Relaxed structures from a DFT study of these cases:
- HfCl4 adsorbed on a full inhibitor layer of dichlorodimethylsilane (bound by SiMe2Cl2 → SiC2H6* + 2 Cl*; 2.0 per nm²) on bare W(110)
- the reaction HfCl4 → HfCl3* + Cl* at a full inhibitor layer of dichlorodimethylsilane (bound by SiMe2Cl2 → SiC2H6* + 2 Cl*; 2.0 per nm²) on bare W(110)
- the reaction W-[C2H6Si]* + HfCl4 → W-HfCl3* + [C2H6Si]Cl* at a full inhibitor layer of dichlorodimethylsilane (bound by SiMe2Cl2 → SiC2H6* + 2 Cl*; 2.0 per nm²) on bare W(110)
- HfCl4 adsorbed on a full inhibitor layer of dichlorodimethylsilane (bound by SiMe2Cl2 → SiC2H6* + 2 Cl*; 2.0 per nm²), less one molecule per cell, on bare W(110)
- the reaction HfCl4 → HfCl3* + Cl* at a full inhibitor layer of dichlorodimethylsilane (bound by SiMe2Cl2 → SiC2H6* + 2 Cl*; 2.0 per nm²), less one molecule per cell, on bare W(110)

They can include metastable forms and reference structures, such as a clean host or a free molecule. Learned potentials proposed many of the starting structures, and made any amorphous part.

A slab (C4Cl4H12Si2W84), relaxed in r2SCAN+rVV10 with the first 42 atoms held:
106
Lattice="12.9382 0 0 -5.9863 11.47 0 0 0 25" pbc="T T F"
W 3.862 0.273 6
W 11.586 0.819 6
W 6.373 1.365 6
W 1.159 1.912 6
W 8.883 2.458 6
W 3.669 3.004 6
W -1.545 3.55 6
W 6.179 4.096 6
W 0.965 4.643 6
W 8.69 5.189 6
W 3.476 5.735 6
W -1.738 6.281 6
W 5.986 6.827 6
W 0.772 7.374 6
W 8.497 7.92 6
W 3.283 8.466 6
W -1.931 9.012 6
W 5.793 9.558 6
W 0.579 10.104 6
W -4.635 10.651 6
W 3.09 11.197 6
W 0 0 8.235
W 7.724 0.546 8.235
W 2.51 1.092 8.235
W 10.235 1.639 8.235
W 5.021 2.185 8.235
W -0.193 2.731 8.235
W 7.531 3.277 8.235
W 2.317 3.823 8.235
W 10.042 4.37 8.235
W 4.828 4.916 8.235
W -0.386 5.462 8.235
W 7.338 6.008 8.235
W 2.124 6.554 8.235
W -3.09 7.101 8.235
W 4.635 7.647 8.235
W -0.579 8.193 8.235
W 7.145 8.739 8.235
W 1.931 9.285 8.235
W -3.283 9.832 8.235
W 4.441 10.378 8.235
W -0.772 10.924 8.235
W 3.658 3.01 10.45
W 3.861 0.283 10.468
W 11.592 0.816 10.477
W 6.376 1.367 10.485
W 1.155 1.901 10.461
W 8.891 2.453 10.46
W -1.53 3.552 10.46
W 6.17 4.106 10.459
W 0.966 4.65 10.473
W 8.687 5.187 10.486
W 3.481 5.74 10.462
W -1.742 6.267 10.466
W 5.992 6.837 10.474
W 0.773 7.373 10.494
W 8.493 7.911 10.493
W 3.284 8.45 10.472
W -1.933 9.013 10.491
W 5.785 9.564 10.466
W 0.579 10.112 10.489
W -4.632 10.634 10.472
W 3.087 11.191 10.475
W 2.518 1.071 12.612
W 10.257 1.614 12.624
W 5.017 2.17 12.649
W -0.151 2.801 12.636
W 2.346 3.761 12.593
W 10.063 4.418 12.638
W 4.808 4.917 12.599
W 4.622 7.638 12.625
W -0.638 8.167 12.599
W -3.272 9.892 12.633
W 4.412 10.328 12.608
W 12.919 0 12.655
W 7.811 0.567 12.693
W 7.526 3.284 12.696
W -0.386 5.426 12.698
W 7.26 5.99 12.701
W 2.15 6.542 12.697
W -3.114 7.093 12.692
W 7.107 8.759 12.676
W 1.944 9.281 12.669
W -0.769 10.959 12.715
Cl 11.988 1.465 14.577
Cl -4.051 8.627 14.591
Cl 0.16 9.428 14.563
Si 6.618 2.034 14.688
Si 8.435 4.501 14.685
Cl 0.84 6.085 14.779
H 6.72 6.595 14.762
H 2.36 11.424 14.753
C 7.771 0.671 15.386
C 7.303 5.878 15.389
H 8.544 1.199 15.951
H 10.023 3.12 16.04
H 5.046 3.422 16.047
H 6.532 5.355 15.961
H 7.186 0.038 16.057
H 7.897 6.51 16.053
C 5.7 2.574 16.249
C 9.39 3.986 16.231
H 10.031 4.811 16.55
H 5.081 1.747 16.607
H 6.406 2.835 17.045
H 8.7 3.758 17.051

A slab (C4Cl4H12Si2W84), relaxed in r2SCAN+rVV10 with the first 42 atoms held:
106
Lattice="12.9382 0 0 -5.9863 11.47 0 0 0 25" pbc="T T F"
W 3.862 0.273 6
W 11.586 0.819 6
W 6.373 1.365 6
W 1.159 1.912 6
W 8.883 2.458 6
W 3.669 3.004 6
W -1.545 3.55 6
W 6.179 4.096 6
W 0.965 4.643 6
W 8.69 5.189 6
W 3.476 5.735 6
W -1.738 6.281 6
W 5.986 6.827 6
W 0.772 7.374 6
W 8.497 7.92 6
W 3.283 8.466 6
W -1.931 9.012 6
W 5.793 9.558 6
W 0.579 10.104 6
W -4.635 10.651 6
W 3.09 11.197 6
W 0 0 8.235
W 7.724 0.546 8.235
W 2.51 1.092 8.235
W 10.235 1.639 8.235
W 5.021 2.185 8.235
W -0.193 2.731 8.235
W 7.531 3.277 8.235
W 2.317 3.823 8.235
W 10.042 4.37 8.235
W 4.828 4.916 8.235
W -0.386 5.462 8.235
W 7.338 6.008 8.235
W 2.124 6.554 8.235
W -3.09 7.101 8.235
W 4.635 7.647 8.235
W -0.579 8.193 8.235
W 7.145 8.739 8.235
W 1.931 9.285 8.235
W -3.283 9.832 8.235
W 4.441 10.378 8.235
W -0.772 10.924 8.235
W 5.788 9.558 10.448
W 3.097 11.192 10.448
W 3.862 0.272 10.499
W 11.59 0.815 10.477
W 6.369 1.369 10.487
W 1.147 1.911 10.467
W 8.891 2.445 10.455
W 3.663 2.998 10.471
W -1.54 3.548 10.488
W 6.164 4.102 10.455
W 0.972 4.632 10.458
W 8.695 5.185 10.485
W 3.472 5.742 10.465
W -1.742 6.273 10.493
W 5.984 6.842 10.453
W 0.765 7.372 10.478
W 8.496 7.918 10.492
W 3.278 8.465 10.457
W -1.937 9.008 10.518
W 0.584 10.111 10.462
W -4.627 10.637 10.488
W 2.51 1.119 12.643
W 10.229 1.576 12.632
W 2.313 3.806 12.617
W 4.808 4.936 12.609
W 7.292 5.982 12.635
W 2.154 6.547 12.616
W 4.665 7.638 12.623
W -0.522 8.248 12.642
W 1.924 9.262 12.623
W 4.395 10.327 12.603
W 6.895 11.45 12.624
W 7.742 0.513 12.653
W 5.014 2.26 12.688
W -0.162 2.798 12.656
W 7.531 3.274 12.689
W 10.042 4.315 12.681
W -0.372 5.441 12.657
W 7.111 8.741 12.66
W -3.291 9.837 12.678
W -0.732 10.924 12.723
W -3.137 7.04 12.76
Cl 11.963 1.435 14.579
Cl -1.231 6.916 14.573
Cl -4.249 8.514 14.617
Cl -2.48 11.221 14.59
Si 6.879 1.895 14.69
H -2.073 4.099 14.745
Si 8.223 4.606 14.675
H 4.261 2.511 14.806
C 5.162 2.315 15.427
C 9.963 4.245 15.384
H 9.875 3.308 15.94
H 8.862 1.147 16.02
H 5.308 3.251 15.974
H 6.273 5.462 15.996
H 4.872 1.523 16.12
H 10.235 5.058 16.061
C 7.807 1.319 16.234
C 7.331 5.292 16.194
H 7.78 6.245 16.488
H 7.375 0.378 16.582
H 7.71 2.054 17.04
H 7.44 4.6 17.037

A slab (C4Cl8H12HfSi2W84), relaxed in r2SCAN+rVV10 with the first 42 atoms held:
111
Lattice="12.9382 0 0 -5.9863 11.47 0 0 0 25" pbc="T T F"
W 3.862 0.273 6
W 11.586 0.819 6
W 6.373 1.365 6
W 1.159 1.912 6
W 8.883 2.458 6
W 3.669 3.004 6
W -1.545 3.55 6
W 6.179 4.096 6
W 0.965 4.643 6
W 8.69 5.189 6
W 3.476 5.735 6
W -1.738 6.281 6
W 5.986 6.827 6
W 0.772 7.374 6
W 8.497 7.92 6
W 3.283 8.466 6
W -1.931 9.012 6
W 5.793 9.558 6
W 0.579 10.104 6
W -4.635 10.651 6
W 3.09 11.197 6
W 0 0 8.235
W 7.724 0.546 8.235
W 2.51 1.092 8.235
W 10.235 1.639 8.235
W 5.021 2.185 8.235
W -0.193 2.731 8.235
W 7.531 3.277 8.235
W 2.317 3.823 8.235
W 10.042 4.37 8.235
W 4.828 4.916 8.235
W -0.386 5.462 8.235
W 7.338 6.008 8.235
W 2.124 6.554 8.235
W -3.09 7.101 8.235
W 4.635 7.647 8.235
W -0.579 8.193 8.235
W 7.145 8.739 8.235
W 1.931 9.285 8.235
W -3.283 9.832 8.235
W 4.441 10.378 8.235
W -0.772 10.924 8.235
W 6.169 4.095 10.447
W 0.574 10.117 10.439
W 3.853 0.274 10.473
W 11.58 0.809 10.497
W 6.379 1.367 10.476
W 1.146 1.913 10.455
W 8.893 2.446 10.464
W 3.65 3.006 10.452
W -1.533 3.548 10.457
W 0.973 4.65 10.464
W 8.688 5.194 10.48
W 3.48 5.746 10.49
W -1.737 6.27 10.486
W 5.99 6.827 10.475
W 0.76 7.373 10.471
W 8.503 7.926 10.48
W 3.293 8.464 10.468
W -1.941 9.001 10.502
W 5.776 9.556 10.471
W -4.631 10.646 10.483
W 3.089 11.199 10.484
W 2.553 1.124 12.632
W 10.22 1.612 12.648
W 5.047 2.2 12.634
W -0.176 2.844 12.634
W 2.293 3.745 12.63
W 4.832 4.905 12.641
W -0.438 5.438 12.638
W 7.313 5.966 12.599
W -0.524 8.245 12.646
W 7.165 8.776 12.631
W 1.925 9.257 12.609
W -0.757 10.901 12.631
W 6.913 11.455 12.622
W 7.743 0.54 12.69
W 7.541 3.268 12.68
W 9.985 4.353 12.672
W 2.171 6.581 12.682
W 4.723 7.648 12.717
W -3.27 9.856 12.684
W -3.098 7.046 12.758
W 4.385 10.331 12.762
Cl 12.092 1.509 14.539
Cl 3.019 4.994 14.579
Cl -1.223 6.888 14.576
Cl -4.185 8.483 14.593
Cl -2.478 11.32 14.607
Si 6.601 2.238 14.767
H 1.815 11.341 14.786
Si 8.666 3.978 14.883
Hf 2.996 8.56 15.052
H 7.37 6.143 15.19
Cl 5.058 7.335 15.262
C 7.265 0.592 15.448
Cl 4.363 10.543 15.351
H 6.426 0.011 15.84
C 7.965 5.467 15.816
H 9.791 1.99 15.987
H 5.33 3.953 16.073
C 5.631 2.919 16.24
H 8.774 6.065 16.246
H 7.975 0.787 16.255
C 9.499 2.999 16.274
H 4.727 2.322 16.388
H 10.409 3.535 16.565
H 7.313 5.142 16.632
Cl 1.405 8.329 16.77
H 6.224 2.858 17.159
H 8.854 2.947 17.157

A slab (C4Cl8H12HfSi2W84), relaxed in r2SCAN+rVV10 with the first 42 atoms held:
111
Lattice="12.9382 0 0 -5.9863 11.47 0 0 0 25" pbc="T T F"
W 3.862 0.273 6
W 11.586 0.819 6
W 6.373 1.365 6
W 1.159 1.912 6
W 8.883 2.458 6
W 3.669 3.004 6
W -1.545 3.55 6
W 6.179 4.096 6
W 0.965 4.643 6
W 8.69 5.189 6
W 3.476 5.735 6
W -1.738 6.281 6
W 5.986 6.827 6
W 0.772 7.374 6
W 8.497 7.92 6
W 3.283 8.466 6
W -1.931 9.012 6
W 5.793 9.558 6
W 0.579 10.104 6
W -4.635 10.651 6
W 3.09 11.197 6
W 0 0 8.235
W 7.724 0.546 8.235
W 2.51 1.092 8.235
W 10.235 1.639 8.235
W 5.021 2.185 8.235
W -0.193 2.731 8.235
W 7.531 3.277 8.235
W 2.317 3.823 8.235
W 10.042 4.37 8.235
W 4.828 4.916 8.235
W -0.386 5.462 8.235
W 7.338 6.008 8.235
W 2.124 6.554 8.235
W -3.09 7.101 8.235
W 4.635 7.647 8.235
W -0.579 8.193 8.235
W 7.145 8.739 8.235
W 1.931 9.285 8.235
W -3.283 9.832 8.235
W 4.441 10.378 8.235
W -0.772 10.924 8.235
W -1.521 3.547 10.442
W 0.568 10.11 10.436
W 3.855 0.274 10.47
W 11.575 0.81 10.498
W 6.376 1.367 10.493
W 1.141 1.902 10.459
W 8.89 2.449 10.456
W 3.663 3.001 10.469
W 6.17 4.095 10.462
W 0.978 4.651 10.463
W 8.683 5.188 10.465
W 3.485 5.742 10.494
W -1.734 6.279 10.486
W 5.991 6.827 10.479
W 0.762 7.37 10.473
W 8.495 7.921 10.468
W 3.294 8.46 10.469
W -1.927 9.008 10.468
W 5.786 9.563 10.501
W -4.635 10.65 10.479
W 3.086 11.199 10.485
W 2.554 1.132 12.619
W 10.224 1.616 12.633
W -0.166 2.841 12.62
W 2.28 3.77 12.63
W 10.023 4.343 12.62
W 4.827 4.91 12.641
W 7.354 6.01 12.648
W -3.077 7.058 12.65
W 7.137 8.724 12.633
W 1.897 9.268 12.609
W -3.314 9.815 12.628
W -0.803 10.87 12.631
W 7.744 0.534 12.664
W 5.07 2.201 12.703
W 7.544 3.267 12.679
W -0.429 5.442 12.665
W 2.154 6.599 12.683
W 4.704 7.662 12.737
W -0.56 8.26 12.666
W -5.97 11.468 12.714
W 4.367 10.333 12.763
Cl 12.021 1.58 14.547
Cl 4.087 0.753 14.576
Cl 2.982 5.005 14.586
Cl -1.303 6.923 14.583
Cl -4.973 9.959 14.62
Si 8.657 4.312 14.771
H 7.398 6.629 14.811
Si 6.666 2.562 14.894
H 7.756 0.221 14.98
Hf 2.929 8.639 15.061
Cl 4.954 7.359 15.29
Cl 4.346 10.588 15.346
C 7.944 5.927 15.481
C 7.275 0.946 15.669
H 8.773 6.53 15.864
H 5.415 4.425 16.028
H 6.457 0.395 16.14
H 9.848 2.538 16.102
C 5.748 3.423 16.299
C 9.51 3.557 16.289
H 7.251 5.72 16.3
H 8.032 1.153 16.431
H 10.39 4.164 16.522
H 4.865 2.835 16.564
Cl 1.335 8.475 16.781
H 6.379 3.487 17.19
H 8.857 3.564 17.167

A slab (C4Cl4H12Si2W84), relaxed in r2SCAN+rVV10 with the first 42 atoms held:
106
Lattice="12.9382 0 0 -5.9863 11.47 0 0 0 25" pbc="T T F"
W 3.862 0.273 6
W 11.586 0.819 6
W 6.373 1.365 6
W 1.159 1.912 6
W 8.883 2.458 6
W 3.669 3.004 6
W -1.545 3.55 6
W 6.179 4.096 6
W 0.965 4.643 6
W 8.69 5.189 6
W 3.476 5.735 6
W -1.738 6.281 6
W 5.986 6.827 6
W 0.772 7.374 6
W 8.497 7.92 6
W 3.283 8.466 6
W -1.931 9.012 6
W 5.793 9.558 6
W 0.579 10.104 6
W -4.635 10.651 6
W 3.09 11.197 6
W 0 0 8.235
W 7.724 0.546 8.235
W 2.51 1.092 8.235
W 10.235 1.639 8.235
W 5.021 2.185 8.235
W -0.193 2.731 8.235
W 7.531 3.277 8.235
W 2.317 3.823 8.235
W 10.042 4.37 8.235
W 4.828 4.916 8.235
W -0.386 5.462 8.235
W 7.338 6.008 8.235
W 2.124 6.554 8.235
W -3.09 7.101 8.235
W 4.635 7.647 8.235
W -0.579 8.193 8.235
W 7.145 8.739 8.235
W 1.931 9.285 8.235
W -3.283 9.832 8.235
W 4.441 10.378 8.235
W -0.772 10.924 8.235
W 3.863 0.273 10.478
W 11.583 0.824 10.485
W 6.374 1.364 10.493
W 1.141 1.901 10.47
W 8.886 2.456 10.455
W 3.663 2.991 10.469
W -1.524 3.547 10.459
W 6.168 4.094 10.478
W 0.97 4.635 10.462
W 8.683 5.183 10.473
W 3.477 5.731 10.472
W -1.74 6.277 10.489
W 5.988 6.833 10.467
W 0.77 7.363 10.483
W 8.491 7.918 10.477
W 3.285 8.461 10.462
W -1.922 9.008 10.472
W 5.794 9.572 10.481
W 0.58 10.094 10.456
W -4.628 10.65 10.477
W 3.089 11.2 10.476
W 7.748 0.512 12.626
W 2.536 1.138 12.621
W 10.217 1.599 12.645
W -0.17 2.804 12.645
W 2.318 3.827 12.622
W 10.027 4.337 12.62
W 4.808 4.915 12.621
W 2.136 6.56 12.624
W -3.072 7.057 12.645
W 4.636 7.664 12.624
W 7.088 8.724 12.646
W 1.91 9.258 12.629
W -3.319 9.814 12.619
W 4.394 10.321 12.624
W 0.012 0 12.715
W 5.066 2.225 12.738
W 7.526 3.261 12.711
W -0.407 5.434 12.692
W 7.327 6.032 12.684
W -0.556 8.253 12.666
W -0.799 10.885 12.659
Cl 4.102 0.752 14.577
Cl 11.927 1.492 14.58
Cl -1.304 6.94 14.606
Cl -4.97 9.951 14.618
Si 8.519 4.51 14.725
H 7.079 6.795 14.735
Si 6.451 2.885 14.968
C 7.74 6.144 15.36
H 7.488 0.659 15.572
H 5.076 4.916 15.608
H 8.544 6.802 15.697
C 6.977 1.468 16.104
H 9.825 2.913 16.131
C 5.379 3.976 16.08
C 9.494 3.945 16.246
H 7.099 5.892 16.209
H 4.466 3.415 16.303
H 10.378 4.577 16.367
H 6.118 1.038 16.626
H 7.665 1.844 16.867
H 5.868 4.199 17.033
H 8.887 4.031 17.153
